Relaxed structures from a DFT study of Zr(NMe2)4 adsorbed on amorphous HfO2 with 6.7 OH per nm²

They can include metastable forms and reference structures, such as a clean host or a free molecule. Learned potentials proposed many of the starting structures, and made any amorphous part.

A slab (C8H38Hf28N4O63Zr), relaxed in r2SCAN+rVV10 with the first 49 atoms held:
142
Lattice="11.0452 0 0 -0.3012 10.8186 0 0 0 37" pbc="T T F"
H 3.936 6.808 5
O 4.146 7.473 5.655
H 0.503 1.544 6.021
H 2.618 3.776 6.006
O 1.034 0.885 6.479
O 1.971 3.436 6.627
H 6.892 8.544 6.691
O 1.544 9.102 6.869
O 9.528 8.735 7.066
Hf 3.057 7.979 7.209
H 4.377 10.627 7.22
O 2.018 6.307 7.3
O 4.565 9.685 7.311
O 6.901 8.257 7.61
Hf -0.088 9.996 7.559
O 10.165 4.413 7.75
Hf 2.333 1.742 7.914
O 4.261 1.958 7.916
Hf 1.026 4.792 7.981
H 6.879 6.044 7.958
O 9.872 0.572 8.287
O 6.962 5.309 8.578
O 7.571 2.533 8.751
Hf 8.725 8.243 8.782
O 1.72 0.124 8.932
Hf 5.617 9.168 9.042
O 1.548 3.061 9.13
Hf 8.717 4.309 9.109
O 3.958 7.954 9.117
Hf 5.618 2.347 9.356
O 9.403 6.454 9.389
O 10.53 9.066 9.431
O 5.564 0.263 9.567
Hf 8.797 1.012 9.78
O 7.66 9.826 9.836
O 0.983 5.385 9.872
O 5.046 4.194 9.951
O 6.887 7.56 9.973
O 9.74 2.813 10.215
Hf 6.206 5.764 10.69
O 1.466 8.172 10.661
Hf 0.733 10.249 10.7
Hf -0.152 6.857 10.828
Hf 0.517 3.438 10.92
O 7.726 4.499 10.956
O 4.279 2.079 11.061
O 6.846 1.814 11.203
Hf 3.387 7.977 11.179
O 5.192 9.052 11.168
O 9.958 0.167 11.26
O 0.984 1.477 11.339
O 4.185 6.125 11.33
Hf 5.165 0.303 11.632
O 10.284 5.04 11.576
O 2.796 10.187 11.558
Hf 4.029 3.998 11.798
O 9.402 8.116 11.788
Hf 7.378 8.668 11.772
O 2.075 3.885 12.126
O 6.793 6.847 12.494
O 6.699 10.452 12.513
Hf 7.505 3.149 12.58
O 5.804 4.267 12.585
O 0.453 9.923 12.725
O 0.399 6.879 12.902
Hf 10.773 1.065 12.976
O -0.088 3.162 13.192
O 8.85 1.725 13.271
O 3.035 8.135 13.263
O 4.471 0.1 13.547
Hf 10.248 5.179 13.556
Hf 10.168 8.606 13.727
Hf 2.255 10.077 13.743
O 8.305 4.707 13.794
H 5.79 4.869 13.864
O 3.207 5.225 13.892
O 7.931 8.754 13.894
O 1.537 1.248 14.07
O 6.553 1.914 14.07
O 3.881 2.877 14.065
Hf 1.835 3.311 14.093
Hf 7.904 0.149 14.16
Hf 1.973 6.816 14.44
O 9.615 10.53 14.391
Hf 7.458 6.638 14.463
O 9.496 6.86 14.567
O 0.758 5.04 14.814
O 5.852 5.293 14.803
O 0.99 8.646 14.851
Hf 4.887 1.431 14.999
H 5.921 8.65 15.442
O 3.333 0.028 15.683
Hf 4.091 4.823 15.702
O 6.215 7.79 15.764
O 6.207 10.815 15.75
O 3.009 6.446 16.132
O 2.372 3.572 16.188
H 2.63 0.239 16.304
H 7.145 3.989 16.32
H 8.892 4.056 16.451
H 1.67 4.157 16.504
O 4.882 2.814 16.616
H 8.535 9.375 16.637
H 6.29 10.293 16.568
N 7.923 5.919 16.719
H 10.046 6.084 16.755
C 7.958 4.463 16.864
H 4.155 9.566 17.195
H 4.27 2.657 17.343
C 9.171 6.418 17.323
H 9.216 7.509 17.329
H 8.501 0.053 17.52
O 5.167 5.386 17.512
H 3.709 7.258 17.469
C 8.328 9.783 17.631
H 5.71 4.598 17.652
Zr 6.43 7.176 17.839
H 7.922 4.165 17.925
C 3.782 9.162 18.132
H 2.689 9.256 18.119
N 7.166 9.151 18.23
H 9.237 9.64 18.238
N 4.17 7.754 18.262
H 9.275 6.063 18.357
H 4.173 9.746 18.965
H 6.707 0.041 19.244
C 6.811 9.855 19.449
H 3.794 6.109 19.509
C 3.611 7.18 19.495
H 2.531 7.358 19.547
N 6.939 6.459 19.744
H 5.63 4.808 19.832
H 6.064 9.298 20.02
H 8.469 7.872 20.063
H 7.681 9.995 20.109
C 6.426 5.277 20.41
H 4.086 7.634 20.367
H 7.218 4.529 20.574
C 7.991 7.031 20.565
H 8.771 6.286 20.788
H 6.016 5.524 21.402
H 7.605 7.383 21.535

A slab (C8H38Hf28N4O63Zr), relaxed in r2SCAN+rVV10 with the first 49 atoms held:
142
Lattice="11.0452 0 0 -0.3012 10.8186 0 0 0 37" pbc="T T F"
H 3.936 6.808 5
O 4.146 7.473 5.655
H 0.503 1.544 6.021
H 2.618 3.776 6.006
O 1.034 0.885 6.479
O 1.971 3.436 6.627
H 6.892 8.544 6.691
O 1.544 9.102 6.869
O 9.528 8.735 7.066
Hf 3.057 7.979 7.209
H 4.377 10.627 7.22
O 2.018 6.307 7.3
O 4.565 9.685 7.311
O 6.901 8.257 7.61
Hf -0.088 9.996 7.559
O 10.165 4.413 7.75
Hf 2.333 1.742 7.914
O 4.261 1.958 7.916
Hf 1.026 4.792 7.981
H 6.879 6.044 7.958
O 9.872 0.572 8.287
O 6.962 5.309 8.578
O 7.571 2.533 8.751
Hf 8.725 8.243 8.782
O 1.72 0.124 8.932
Hf 5.617 9.168 9.042
O 1.548 3.061 9.13
Hf 8.717 4.309 9.109
O 3.958 7.954 9.117
Hf 5.618 2.347 9.356
O 9.403 6.454 9.389
O 10.53 9.066 9.431
O 5.564 0.263 9.567
Hf 8.797 1.012 9.78
O 7.66 9.826 9.836
O 0.983 5.385 9.872
O 5.046 4.194 9.951
O 6.887 7.56 9.973
O 9.74 2.813 10.215
Hf 6.206 5.764 10.69
O 1.466 8.172 10.661
Hf 0.733 10.249 10.7
Hf -0.152 6.857 10.828
Hf 0.517 3.438 10.92
O 7.726 4.499 10.956
O 4.279 2.079 11.061
O 6.846 1.814 11.203
Hf 3.387 7.977 11.179
O 5.192 9.052 11.168
O 9.968 0.159 11.256
O 0.989 1.481 11.342
O 4.177 6.115 11.336
O 2.797 10.178 11.547
Hf 5.144 0.297 11.641
O 10.292 5.041 11.594
Hf 7.387 8.702 11.742
Hf 4.035 3.989 11.793
O 9.413 8.094 11.796
O 2.083 3.912 12.148
O 6.746 6.889 12.468
O 6.693 10.463 12.485
Hf 7.49 3.129 12.597
O 5.796 4.276 12.605
O 0.46 9.906 12.734
O 0.403 6.87 12.918
Hf 10.787 1.058 12.983
O 8.865 1.725 13.237
O -0.075 3.154 13.213
O 3.023 8.118 13.248
O 4.429 0.165 13.529
Hf 10.232 5.157 13.577
O 8.293 4.693 13.827
Hf 10.167 8.605 13.755
O 7.946 8.767 13.835
Hf 2.267 10.098 13.764
H 5.822 4.883 13.913
O 3.218 5.218 14.018
Hf 7.909 0.142 14.135
O 1.561 1.227 14.073
O 6.586 1.9 14.105
Hf 1.853 3.31 14.126
O 3.896 2.869 14.155
Hf 7.435 6.704 14.367
Hf 1.936 6.803 14.369
O 9.628 10.525 14.394
O 9.47 6.845 14.612
O 0.751 5.043 14.815
O 5.903 5.305 14.851
O 1.001 8.612 14.873
Hf 4.934 1.386 15.105
O 3.106 10.735 15.716
O 6.207 10.695 15.654
Hf 4.193 4.606 15.753
H 9.281 2.599 15.97
O 6.65 7.663 15.952
H 6.096 9.773 15.951
H 7.283 3.81 16.15
O 2.353 3.552 16.198
O 2.979 6.423 16.193
H 2.781 0.03 16.437
O 5.049 2.826 16.538
H 6.085 7.124 16.518
H 1.679 4.131 16.575
H 9.418 4.945 16.616
H 8.021 1.584 16.766
C 8.633 2.484 16.852
N 7.765 3.654 17.035
H 2.942 6.919 17.013
C 8.578 4.841 17.315
H 7.96 5.738 17.256
O 5.115 5.258 17.506
H 9.268 2.364 17.731
H 5.152 0.088 18.117
H 4.803 5.887 18.159
H 8.976 4.776 18.329
H 2.045 2.277 18.422
H 6.458 10.217 18.353
Zr 5.724 3.251 18.545
H 3.43 1.188 18.576
C 6.003 0.061 18.804
N 6.529 1.384 19.047
H 6.845 6.458 19.005
C 2.898 2.009 19.066
H 2.28 4.629 19.247
N 3.78 3.127 19.296
H 8.505 0.684 19.354
H 5.362 10.397 19.735
C 7.733 1.298 19.846
C 3.072 4.223 19.907
N 6.46 4.618 19.933
H 2.491 1.611 20.01
H 8.16 2.289 20.024
C 6.809 6.012 20
H 3.758 5.038 20.155
H 7.793 6.173 20.467
H 6.085 6.587 20.606
H 7.543 0.838 20.83
H 2.57 3.921 20.84
H 6.04 2.998 21.22
C 6.385 4.038 21.262
H 7.359 4.04 21.774
H 5.673 4.585 21.901

The free adsorbate (C8H24N4Zr), relaxed in r2SCAN+rVV10:
37
C8H24N4Zr
Zr -0.001 0.028 -0.025
C -0.351 2.977 -1.291
N -0.861 1.706 -0.841
C -2.284 1.562 -1.069
H -0.516 3.126 -2.369
H -0.836 3.818 -0.773
H 0.723 3.042 -1.106
H -2.872 2.31 -0.517
H -2.632 0.572 -0.742
H -2.544 1.656 -2.135
C 2.527 1.24 0.907
N 2.042 0.233 -0.015
C 3.113 -0.483 -0.664
H 3.122 2.013 0.397
H 1.691 1.75 1.402
H 3.158 0.808 1.7
H 2.706 -1.237 -1.341
H 3.764 -0.994 0.063
H 3.755 0.191 -1.251
C -1.767 0.351 2.603
N -0.659 -0.264 1.912
C 0.098 -1.144 2.777
H -2.316 1.019 1.935
H -1.432 0.946 3.467
H -2.477 -0.399 2.986
H 0.956 -1.569 2.244
H 0.49 -0.616 3.66
H -0.512 -1.984 3.145
C -0.656 -1.525 -2.593
N -0.438 -1.631 -1.166
C -0.664 -2.974 -0.683
H -0.505 -0.496 -2.933
H 0.037 -2.166 -3.159
H -1.677 -1.824 -2.876
H -0.504 -3.028 0.397
H -1.691 -3.315 -0.884
H 0.015 -3.696 -1.16
